Relaxed crystal structures

CsHgSb (P63/mmc), relaxed in r2SCAN+rVV10:
{"group": "P6_3/mmc", "cell": {"a": 4.859, "c": 11.554}, "sites": [["Cs", "2a", 0, 0, 0], ["Hg", "2c", "1/3", "2/3", 0.25], ["Sb", "2d", "1/3", "2/3", 0.75]]}

LaPtSb (P63/mmc), relaxed in r2SCAN+rVV10:
{"group": "P6_3/mmc", "cell": {"a": 4.573, "c": 8.338}, "sites": [["La", "2a", 0, 0, 0], ["Pt", "2c", "1/3", "2/3", 0.25], ["Sb", "2d", "1/3", "2/3", 0.75]]}

KHgSb (P63/mmc), relaxed in r2SCAN+rVV10:
{"group": "P6_3/mmc", "cell": {"a": 4.823, "c": 9.947}, "sites": [["K", "2a", 0, 0, 0], ["Hg", "2c", "1/3", "2/3", 0.25], ["Sb", "2d", "1/3", "2/3", 0.75]]}

NaHgSb (P63/mmc), relaxed in r2SCAN+rVV10:
{"group": "P6_3/mmc", "cell": {"a": 4.77, "c": 8.593}, "sites": [["Na", "2a", 0, 0, 0], ["Hg", "2c", "1/3", "2/3", 0.25], ["Sb", "2d", "1/3", "2/3", 0.75]]}

TlBiSb (P63/mmc), relaxed in r2SCAN+rVV10:
{"group": "P6_3/mmc", "cell": {"a": 5.608, "c": 6.588}, "sites": [["Tl", "2a", 0, 0, 0], ["Bi", "2c", "1/3", "2/3", 0.25], ["Sb", "2d", "1/3", "2/3", 0.75]]}

MgIrSb (P63/mmc), relaxed in r2SCAN+rVV10:
{"group": "P6_3/mmc", "cell": {"a": 4.589, "c": 5.868}, "sites": [["Mg", "2a", 0, 0, 0], ["Ir", "2c", "1/3", "2/3", 0.25], ["Sb", "2d", "1/3", "2/3", 0.75]]}

HgTlSb (P63/mmc), relaxed in r2SCAN+rVV10:
{"group": "P6_3/mmc", "cell": {"a": 4.854, "c": 8.943}, "sites": [["Tl", "2a", 0, 0, 0], ["Hg", "2c", "1/3", "2/3", 0.25], ["Sb", "2d", "1/3", "2/3", 0.75]]}

AuPbSb (P63/mmc), relaxed in PBEsol:
{"group": "P6_3/mmc", "cell": {"a": 4.64, "c": 8.471}, "sites": [["Pb", "2a", 0, 0, 0], ["Au", "2c", "1/3", "2/3", 0.25], ["Sb", "2d", "1/3", "2/3", 0.75]]}

AuSnSb (P63/mmc), relaxed in PBEsol:
{"group": "P6_3/mmc", "cell": {"a": 4.671, "c": 7.901}, "sites": [["Sn", "2a", 0, 0, 0], ["Au", "2c", "1/3", "2/3", 0.25], ["Sb", "2d", "1/3", "2/3", 0.75]]}

HgInSb (P63/mmc), relaxed in r2SCAN+rVV10:
{"group": "P6_3/mmc", "cell": {"a": 4.997, "c": 7.585}, "sites": [["In", "2a", 0, 0, 0], ["Hg", "2c", "1/3", "2/3", 0.25], ["Sb", "2d", "1/3", "2/3", 0.75]]}

CdTlSb (P63/mmc), relaxed in r2SCAN+rVV10:
{"group": "P6_3/mmc", "cell": {"a": 4.864, "c": 8.792}, "sites": [["Tl", "2a", 0, 0, 0], ["Cd", "2c", "1/3", "2/3", 0.25], ["Sb", "2d", "1/3", "2/3", 0.75]]}

HgTlSb (P63/mmc), relaxed in r2SCAN+rVV10:
{"group": "P6_3/mmc", "cell": {"a": 5.432, "c": 6.37}, "sites": [["Hg", "2a", 0, 0, 0], ["Tl", "2c", "1/3", "2/3", 0.25], ["Sb", "2d", "1/3", "2/3", 0.75]]}

CaAuSb (P63/mmc), relaxed in r2SCAN+rVV10:
{"group": "P6_3/mmc", "cell": {"a": 4.636, "c": 8.098}, "sites": [["Ca", "2a", 0, 0, 0], ["Au", "2c", "1/3", "2/3", 0.25], ["Sb", "2d", "1/3", "2/3", 0.75]]}
